Relaxed structures from a DFT study of Ni on W's site at the 1/2⟨111⟩ screw dislocation in W (Im-3m)

They can include metastable forms and reference structures, such as a clean host or a free molecule. Learned potentials proposed many of the starting structures, and made any amorphous part.

The defect in the dipole's cell (NiW692), relaxed in PBEsol with the first 510 atoms held:
693
Lattice="27.0911 -24.573 1.3645 27.0911 24.573 -1.3645 0 0 8.1959" pbc="T T T"
W 27.739 21.22 -1.048
W 14.846 12.286 -0.56
W 38.057 12.286 -0.622
W 18.725 10.058 -0.394
W 34.188 10.056 -0.444
W 18.725 14.513 -0.394
W 34.188 14.516 -0.444
W 18.73 5.598 -0.292
W 22.596 7.825 -0.271
W 30.321 7.82 -0.297
W 26.46 10.053 -0.285
W 22.595 12.285 -0.315
W 30.324 12.285 -0.341
W 26.46 14.517 -0.285
W 22.596 16.746 -0.27
W 30.321 16.75 -0.297
W 30.312 3.35 -0.165
W 26.457 5.587 -0.202
W 26.457 18.983 -0.201
W 30.312 21.222 -0.164
W 18.73 1.13 -0.056
W 9.648 3.382 -0.082
W 22.593 3.359 -0.137
W 26.447 1.117 -0.048
W 26.448 23.455 -0.047
W 9.663 7.834 0.073
W 18.719 -3.354 0.215
W 14.889 -1.138 0.218
W 13.558 5.616 0.33
W 13.552 10.061 0.293
W 4.501 -1.111 0.377
W 36.767 14.515 0.355
W 14.84 -5.6 0.491
W 8.349 1.134 0.536
W 17.436 7.83 0.506
W 32.897 7.823 0.546
W 17.432 12.285 0.46
W 32.9 12.285 0.502
W 32.897 16.749 0.546
W 38.052 -10.062 0.614
W 4.494 3.365 0.618
W 21.306 10.056 0.584
W 29.036 10.053 0.603
W 25.172 12.285 0.616
W 21.306 14.514 0.584
W 29.035 14.518 0.603
W 13.577 1.143 0.677
W 17.444 3.369 0.681
W 21.307 5.595 0.679
W 29.031 5.586 0.688
W 25.172 7.822 0.658
W 25.172 16.748 0.659
W 29.031 18.985 0.689
W 10.966 -7.831 0.756
W 10.956 -3.378 0.835
W 25.167 3.355 0.781
W 25.166 21.217 0.783
W 21.302 1.125 0.865
W 29.02 1.113 0.852
W 8.365 5.604 0.854
W 7.092 -5.594 1.009
W 29.011 -3.359 1.044
W 17.446 -1.116 1.026
W 25.157 -1.118 0.955
W 25.147 -18.984 1.107
W 25.147 -5.588 1.108
W 21.292 -3.351 1.072
W 12.257 3.415 1.137
W 12.257 7.837 1.137
W 32.874 -18.973 1.198
W 29.008 -16.746 1.177
W 25.144 -14.517 1.191
W 21.28 -12.286 1.248
W 29.009 -12.286 1.222
W 25.144 -10.054 1.192
W 21.283 -7.821 1.204
W 29.009 -7.825 1.177
W 32.874 -5.599 1.199
W 7.067 -1.116 1.246
W 32.879 -14.514 1.3
W 32.879 -10.059 1.301
W 17.422 -5.593 1.263
W 16.141 10.059 1.327
W 35.477 12.286 1.317
W 16.141 14.512 1.328
W 17.416 -10.056 1.35
W 13.556 -3.378 1.437
W 3.211 1.126 1.408
W 16.149 5.603 1.419
W 35.476 16.746 1.351
W 13.547 -12.287 1.528
W 36.758 -12.287 1.467
W 13.547 -7.831 1.515
W 20.017 7.828 1.501
W 23.884 10.054 1.53
W 31.611 10.053 1.461
W 20.015 12.285 1.454
W 27.748 12.285 1.518
W 23.884 14.516 1.531
W 31.611 14.518 1.461
W 10.935 1.141 1.594
W 7.069 3.37 1.591
W 23.882 5.591 1.617
W 31.605 5.588 1.551
W 27.747 7.82 1.56
W 27.747 16.75 1.561
W 23.882 18.98 1.618
W 31.605 18.983 1.552
W 40.643 -10.062 1.658
W 16.163 1.133 1.737
W 20.019 3.365 1.655
W 27.739 3.351 1.683
W 27.739 21.22 1.684
W 9.673 -5.6 1.781
W 23.876 1.121 1.778
W 27.728 -23.452 1.859
W 20.012 -1.111 1.896
W 27.729 -1.121 1.861
W 10.956 5.617 1.943
W 27.721 -18.98 2.021
W 27.722 -5.591 2.021
W 23.865 -3.352 1.955
W 31.585 -3.365 1.984
W 23.857 -16.751 2.078
W 31.587 -16.744 2.137
W 27.72 -14.516 2.108
W 23.856 -12.286 2.12
W 27.72 -10.055 2.108
W 23.857 -7.821 2.079
W 31.587 -7.828 2.138
W 19.999 -5.588 2.088
W 5.793 -3.355 2.058
W 16.145 -3.365 2.138
W 9.624 -1.138 2.056
W 38.057 12.286 2.11
W 31.589 -12.286 2.185
W 19.993 -10.054 2.177
W 1.929 -1.114 2.218
W 14.85 7.834 2.201
W 14.846 12.286 2.172
W 35.463 -14.513 2.311
W 16.127 -12.286 2.321
W 35.463 -10.06 2.311
W 16.128 -7.826 2.288
W 5.783 1.13 2.329
W 18.725 10.058 2.338
W 34.188 10.056 2.288
W 18.725 14.513 2.338
W 34.188 14.516 2.288
W 14.865 3.382 2.354
W 18.73 5.598 2.44
W 30.321 7.82 2.435
W 26.46 10.053 2.447
W 22.595 12.285 2.417
W 30.324 12.285 2.391
W 26.46 14.517 2.447
W 30.321 16.75 2.435
W 39.348 -12.287 2.501
W 12.256 -10.059 2.502
W 12.257 -5.603 2.502
W 12.258 -1.144 2.499
W 26.457 5.587 2.53
W 22.596 7.825 2.461
W 22.596 16.746 2.462
W 26.457 18.983 2.531
W 9.648 3.382 2.65
W 22.593 3.359 2.595
W 30.312 3.35 2.567
W 30.312 21.222 2.568
W 18.73 1.13 2.676
W 26.447 1.117 2.684
W 26.448 23.455 2.685
W 22.584 -1.114 2.787
W 30.302 -1.126 2.774
W 9.663 7.834 2.805
W 26.437 -21.217 2.856
W 8.368 -3.366 2.867
W 18.719 -3.354 2.947
W 26.438 -3.355 2.857
W 30.297 -18.976 2.959
W 26.432 -16.749 2.979
W 22.568 -14.518 3.035
W 26.432 -12.285 3.023
W 22.568 -10.053 3.035
W 26.432 -7.823 2.98
W 22.573 -5.587 2.95
W 30.297 -5.596 2.959
W 14.889 -1.138 2.95
W 13.552 10.061 3.025
W 34.168 -16.743 3.132
W 30.298 -14.515 3.054
W 18.704 -12.286 3.137
W 30.298 -10.057 3.055
W 18.707 -7.823 3.093
W 34.168 -7.831 3.133
W 4.501 -1.111 3.109
W 13.558 5.616 3.062
W 36.767 14.515 3.087
W 34.172 -12.286 3.178
W 14.84 -5.6 3.223
W 17.436 7.83 3.238
W 17.432 12.285 3.192
W 32.9 12.285 3.234
W 38.052 -14.512 3.345
W 14.837 -10.058 3.283
W 38.052 -10.062 3.346
W 8.349 1.134 3.268
W 32.897 7.823 3.278
W 21.306 10.056 3.316
W 29.036 10.053 3.335
W 25.172 12.285 3.348
W 21.306 14.514 3.316
W 29.035 14.518 3.335
W 32.897 16.749 3.278
W 13.577 1.143 3.409
W 4.494 3.365 3.35
W 17.444 3.369 3.413
W 21.307 5.595 3.411
W 29.031 5.586 3.42
W 25.172 7.822 3.39
W 25.172 16.748 3.391
W 29.031 18.985 3.421
W 10.966 -7.831 3.488
W 25.167 3.355 3.513
W 25.166 21.217 3.515
W 10.956 -3.378 3.567
W 21.302 1.125 3.597
W 29.02 1.113 3.584
W 8.365 5.604 3.586
W 7.092 -5.594 3.741
W 25.157 -1.118 3.687
W 29.011 -21.213 3.774
W 25.147 -18.984 3.839
W 25.147 -5.588 3.84
W 21.292 -3.351 3.804
W 29.011 -3.359 3.776
W 17.446 -1.116 3.758
W 32.874 -18.973 3.93
W 29.008 -16.746 3.909
W 25.144 -14.517 3.923
W 25.144 -10.054 3.924
W 21.283 -7.821 3.936
W 29.009 -7.825 3.909
W 32.874 -5.599 3.931
W 12.257 3.415 3.869
W 12.257 7.837 3.869
W 32.879 -14.514 4.032
W 21.28 -12.286 3.98
W 29.009 -12.286 3.954
W 32.879 -10.059 4.033
W 17.422 -5.593 3.995
W 7.067 -1.116 3.978
W 35.477 12.286 4.049
W 17.416 -10.056 4.082
W 3.211 1.126 4.14
W 16.141 10.059 4.059
W 16.141 14.512 4.06
W 35.476 16.746 4.083
W 36.758 -12.287 4.199
W 13.547 -7.831 4.247
W 13.556 -3.378 4.169
W 16.149 5.603 4.151
W 20.017 7.828 4.233
W 31.611 10.053 4.193
W 20.015 12.285 4.186
W 31.611 14.518 4.193
W 13.547 -12.287 4.26
W 10.935 1.141 4.326
W 7.069 3.37 4.323
W 23.882 5.591 4.349
W 31.605 5.588 4.283
W 27.747 7.82 4.292
W 23.884 10.054 4.262
W 27.748 12.285 4.25
W 23.884 14.516 4.263
W 27.747 16.75 4.293
W 31.605 18.983 4.283
W 40.643 -10.062 4.39
W 20.019 3.365 4.387
W 27.739 3.351 4.415
W 23.882 18.98 4.35
W 27.739 21.22 4.416
W 9.673 -5.6 4.513
W 16.163 1.133 4.469
W 23.876 1.121 4.51
W 27.728 -23.452 4.591
W 20.012 -1.111 4.628
W 27.729 -1.121 4.593
W 23.865 -3.352 4.687
W 31.585 -3.365 4.716
W 10.956 5.617 4.675
W 27.721 -18.98 4.753
W 23.857 -16.751 4.81
W 27.72 -14.516 4.84
W 27.72 -10.055 4.84
W 23.857 -7.821 4.811
W 19.999 -5.588 4.82
W 27.722 -5.591 4.753
W 5.793 -3.355 4.79
W 9.624 -1.138 4.788
W 38.057 12.286 4.842
W 31.587 -16.744 4.869
W 23.856 -12.286 4.852
W 31.589 -12.286 4.917
W 19.993 -10.054 4.909
W 31.587 -7.828 4.87
W 16.145 -3.365 4.87
W 14.85 7.834 4.933
W 14.846 12.286 4.904
W 35.463 -14.513 5.043
W 35.463 -10.06 5.043
W 16.128 -7.827 5.02
W 1.929 -1.114 4.95
W 34.188 10.056 5.02
W 34.188 14.516 5.02
W 16.127 -12.286 5.053
W 5.783 1.13 5.061
W 14.865 3.382 5.086
W 18.725 10.058 5.07
W 22.595 12.285 5.149
W 30.324 12.285 5.123
W 18.725 14.513 5.07
W 39.348 -12.287 5.233
W 12.256 -10.059 5.234
W 12.257 -5.603 5.234
W 12.258 -1.144 5.231
W 18.73 5.598 5.172
W 22.596 7.825 5.193
W 30.321 7.82 5.167
W 26.46 10.053 5.179
W 26.46 14.517 5.179
W 22.596 16.746 5.194
W 30.321 16.75 5.167
W 22.593 3.359 5.327
W 30.312 3.35 5.299
W 26.457 5.587 5.262
W 26.457 18.983 5.263
W 30.312 21.222 5.3
W 18.73 1.13 5.408
W 26.447 1.117 5.416
W 9.648 3.382 5.382
W 26.448 23.455 5.417
W 22.584 -1.114 5.519
W 30.302 -1.126 5.506
W 9.663 7.834 5.537
W 26.437 -21.217 5.588
W 8.368 -3.366 5.599
W 26.438 -3.355 5.589
W 30.297 -18.976 5.691
W 26.432 -16.749 5.711
W 26.432 -7.823 5.712
W 22.573 -5.587 5.682
W 30.297 -5.596 5.691
W 18.719 -3.354 5.679
W 14.889 -1.138 5.682
W 22.568 -14.518 5.767
W 30.298 -14.515 5.786
W 26.432 -12.285 5.755
W 22.568 -10.053 5.767
W 30.298 -10.057 5.786
W 18.707 -7.823 5.825
W 4.501 -1.111 5.841
W 13.558 5.616 5.794
W 13.552 10.061 5.757
W 36.767 14.515 5.819
W 34.168 -16.743 5.864
W 18.704 -12.286 5.869
W 34.172 -12.286 5.91
W 34.168 -7.831 5.865
W 17.432 12.285 5.924
W 14.837 -10.058 6.015
W 14.84 -5.6 5.955
W 8.349 1.134 6
W 17.436 7.83 5.97
W 32.897 7.823 6.01
W 21.306 10.056 6.048
W 32.9 12.285 5.966
W 21.306 14.514 6.048
W 32.897 16.749 6.01
W 38.052 -14.512 6.077
W 38.052 -10.062 6.078
W 13.577 1.143 6.141
W 4.494 3.365 6.082
W 17.444 3.369 6.145
W 21.307 5.595 6.143
W 25.172 7.822 6.122
W 29.036 10.053 6.067
W 25.172 12.285 6.08
W 29.035 14.518 6.067
W 25.172 16.748 6.123
W 10.966 -7.831 6.22
W 25.167 3.355 6.245
W 29.031 5.586 6.152
W 29.031 18.985 6.153
W 25.166 21.217 6.247
W 10.956 -3.378 6.299
W 21.302 1.125 6.329
W 29.02 1.113 6.316
W 8.365 5.604 6.318
W 25.157 -1.118 6.419
W 29.011 -21.213 6.506
W 7.092 -5.594 6.473
W 21.292 -3.351 6.536
W 29.011 -3.359 6.508
W 17.446 -1.116 6.49
W 25.147 -18.984 6.571
W 29.008 -16.746 6.641
W 29.009 -7.825 6.641
W 25.147 -5.588 6.572
W 12.257 3.415 6.601
W 12.257 7.837 6.601
W 32.874 -18.973 6.662
W 25.144 -14.517 6.655
W 21.28 -12.286 6.712
W 29.009 -12.286 6.686
W 25.144 -10.054 6.655
W 21.283 -7.821 6.668
W 17.422 -5.593 6.727
W 32.874 -5.599 6.663
W 7.067 -1.116 6.71
W 32.879 -14.514 6.764
W 17.416 -10.056 6.814
W 32.879 -10.059 6.765
W 16.141 10.059 6.791
W 35.477 12.286 6.781
W 16.141 14.512 6.792
W 35.476 16.746 6.815
W 36.758 -12.287 6.931
W 13.556 -3.378 6.901
W 3.211 1.126 6.872
W 16.149 5.603 6.883
W 31.611 10.053 6.925
W 20.015 12.285 6.918
W 31.611 14.518 6.926
W 13.547 -12.287 6.992
W 13.547 -7.831 6.979
W 31.605 5.588 7.015
W 20.017 7.828 6.965
W 27.747 7.82 7.024
W 23.884 10.054 6.994
W 27.748 12.285 6.982
W 23.884 14.516 6.995
W 27.747 16.75 7.025
W 31.605 18.983 7.016
W 40.643 -10.062 7.122
W 10.935 1.141 7.058
W 7.069 3.37 7.055
W 20.019 3.365 7.119
W 27.739 3.351 7.147
W 23.882 5.591 7.081
W 23.882 18.98 7.082
W 9.673 -5.6 7.245
W 16.163 1.133 7.201
W 23.876 1.121 7.242
W 27.728 -23.452 7.323
W 27.729 -1.121 7.325
W 23.865 -3.352 7.419
W 31.585 -3.365 7.448
W 20.012 -1.111 7.36
W 10.956 5.617 7.407
W 27.721 -18.98 7.485
W 23.857 -16.751 7.542
W 23.857 -7.821 7.543
W 27.722 -5.591 7.485
W 5.793 -3.355 7.522
W 9.624 -1.138 7.52
W 31.587 -16.744 7.601
W 27.72 -14.516 7.572
W 23.856 -12.286 7.584
W 31.589 -12.286 7.649
W 19.993 -10.054 7.641
W 27.72 -10.055 7.572
W 31.587 -7.828 7.602
W 19.999 -5.588 7.552
W 16.145 -3.365 7.602
W 1.929 -1.114 7.682
W 14.85 7.834 7.665
W 35.463 -14.513 7.775
W 16.127 -12.286 7.785
W 35.463 -10.06 7.775
W 16.128 -7.827 7.752
W 5.783 1.13 7.793
W 14.865 3.382 7.819
W 39.348 -12.287 7.966
W 12.256 -10.059 7.966
W 12.257 -5.603 7.966
W 12.258 -1.144 7.963
W 30.302 -1.126 8.238
W 26.437 -21.217 8.32
W 8.368 -3.366 8.331
W 26.438 -3.355 8.321
W 22.584 -1.114 8.251
W 30.297 -18.976 8.423
W 26.432 -16.749 8.443
W 26.432 -7.823 8.444
W 22.573 -5.587 8.414
W 30.297 -5.596 8.423
W 22.568 -14.518 8.499
W 30.298 -14.515 8.518
W 26.432 -12.285 8.487
W 22.568 -10.053 8.499
W 30.298 -10.057 8.519
W 34.168 -16.743 8.596
W 18.704 -12.286 8.601
W 34.172 -12.286 8.642
W 18.707 -7.823 8.557
W 34.168 -7.831 8.597
W 14.837 -10.058 8.748
W 38.052 -14.512 8.809
W 29.011 -21.213 9.238
W 44.515 5.591 -0.095
W 40.64 3.346 0.112
W 34.162 -3.369 0.226
W 38.042 -1.151 0.229
W 40.641 7.821 0.161
W 47.102 -3.359 0.278
W 43.225 -1.061 0.308
W 50.965 -1.122 0.41
W 36.767 5.594 0.432
W 36.769 10.054 0.359
W 47.103 1.113 0.529
W 38.049 -5.609 0.567
W 36.714 1.129 0.705
W 32.886 3.353 0.698
W 47.089 5.589 0.726
W 21.304 18.979 0.675
W 41.941 -7.831 0.827
W 43.228 3.346 0.762
W 41.952 -3.365 0.949
W 43.217 7.819 0.93
W 32.876 -1.131 0.965
W 45.817 -5.592 1.062
W 39.348 10.055 1.143
W 21.282 -16.752 1.204
W 49.68 -3.359 1.225
W 39.348 5.598 1.163
W 36.74 -3.38 1.278
W 45.808 -1.123 1.296
W 39.287 1.144 1.274
W 17.414 -14.519 1.353
W 36.755 -7.833 1.436
W 49.67 1.113 1.419
W 35.478 7.824 1.358
W 41.947 1.131 1.536
W 35.459 3.361 1.517
W 20.016 16.747 1.498
W 45.808 3.356 1.583
W 40.649 -5.61 1.681
W 31.593 1.111 1.746
W 44.526 -7.827 1.864
W 40.654 -1.154 1.924
W 35.444 -1.136 1.908
W 41.929 5.583 1.872
W 41.927 10.054 1.923
W 23.865 -21.221 1.955
W 44.52 -3.349 2.015
W 38.061 7.822 2.138
W 19.991 -14.52 2.179
W 35.457 -5.603 2.217
W 48.386 -1.125 2.225
W 38.041 3.375 2.242
W 52.246 1.116 2.32
W 44.513 1.119 2.383
W 48.382 3.349 2.437
W 34.184 5.591 2.384
W 39.348 -7.835 2.496
W 39.344 -3.411 2.481
W 34.161 1.113 2.621
W 44.505 5.58 2.632
W 43.238 -5.6 2.766
W 40.645 3.358 2.84
W 22.572 -18.987 2.95
W 40.638 7.822 2.894
W 34.16 -3.37 2.959
W 47.102 -3.361 3.01
W 38.021 -1.147 2.962
W 18.706 -16.751 3.096
W 43.237 -1.125 3.067
W 50.963 -1.123 3.141
W 36.769 10.054 3.091
W 36.767 5.595 3.168
W 38.045 -5.614 3.301
W 47.087 1.111 3.259
W 36.717 1.133 3.442
W 32.888 3.352 3.431
W 21.305 18.978 3.407
W 43.227 3.343 3.514
W 47.088 5.589 3.456
W 41.941 -7.832 3.56
W 41.951 -3.387 3.681
W 32.876 -1.13 3.699
W 43.217 7.82 3.661
W 45.816 -5.593 3.792
W 21.282 -16.752 3.937
W 39.358 5.579 3.902
W 39.349 10.054 3.875
W 36.739 -3.38 4.012
W 49.68 -3.359 3.957
W 45.806 -1.124 4.028
W 39.326 1.135 3.998
W 17.414 -14.519 4.085
W 49.673 1.113 4.15
W 35.479 7.823 4.09
W 36.754 -7.834 4.167
W 35.465 3.362 4.248
W 20.016 16.746 4.23
W 45.811 3.351 4.31
W 40.645 -5.615 4.412
W 41.957 1.113 4.362
W 31.594 1.111 4.478
W 44.526 -7.828 4.596
W 40.64 -1.194 4.646
W 35.443 -1.134 4.641
W 41.931 5.584 4.604
W 23.863 -21.221 4.686
W 41.928 10.053 4.655
W 44.531 -3.366 4.755
W 19.992 -14.519 4.911
W 35.456 -5.602 4.95
W 38.062 7.822 4.868
W 48.385 -1.125 4.956
W 38.062 3.366 4.975
W 44.516 1.117 5.135
W 52.245 1.117 5.052
W 34.186 5.59 5.116
W 39.347 -7.837 5.229
W 39.339 -3.413 5.218
W 48.382 3.35 5.167
W 34.167 1.114 5.355
W 44.515 5.592 5.362
W 43.236 -5.599 5.502
W 40.697 3.314 5.599
W 40.64 7.82 5.626
W 22.572 -18.986 5.682
W 34.162 -3.369 5.692
W 47.103 -3.359 5.744
W 38.027 -1.126 5.695
W 18.704 -16.753 5.827
W 43.223 -1.124 5.795
W 36.769 10.054 5.824
W 50.964 -1.122 5.874
W 36.771 5.592 5.899
W 38.045 -5.615 6.035
W 47.103 1.113 5.986
W 21.305 18.979 6.139
W 36.737 1.136 6.171
W 32.888 3.352 6.161
W 43.263 3.367 6.239
W 47.09 5.589 6.188
W 41.94 -7.831 6.292
W 41.945 -3.374 6.417
W 32.876 -1.131 6.43
W 43.218 7.819 6.393
W 45.817 -5.594 6.526
W 39.359 5.585 6.624
W 39.349 10.055 6.607
W 21.283 -16.75 6.668
W 36.744 -3.376 6.743
W 49.68 -3.358 6.689
W 39.425 1.123 6.736
W 17.415 -14.517 6.817
W 45.809 -1.12 6.759
W 35.479 7.822 6.822
W 36.755 -7.833 6.9
W 49.672 1.113 6.883
Ni 42.118 1.221 7.049
W 35.466 3.359 6.979
W 45.817 3.358 7.045
W 20.015 16.746 6.962
W 40.647 -5.608 7.146
W 31.594 1.111 7.209
W 44.525 -7.827 7.328
W 41.935 5.584 7.337
W 23.864 -21.221 7.418
W 35.449 -1.133 7.372
W 40.691 -1.066 7.38
W 41.928 10.053 7.387
W 44.525 -3.352 7.489
W 19.991 -14.52 7.643
W 38.061 7.824 7.6
W 35.456 -5.602 7.682
W 48.385 -1.124 7.689
W 38.05 3.364 7.703
W 52.245 1.117 7.784
W 34.185 5.589 7.847
W 39.356 -3.397 7.948
W 44.552 1.138 7.853
W 48.383 3.351 7.901
W 39.348 -7.835 7.961
W 34.16 1.114 8.083
W 43.237 -5.595 8.231
W 22.573 -18.986 8.414
W 18.705 -16.751 8.559
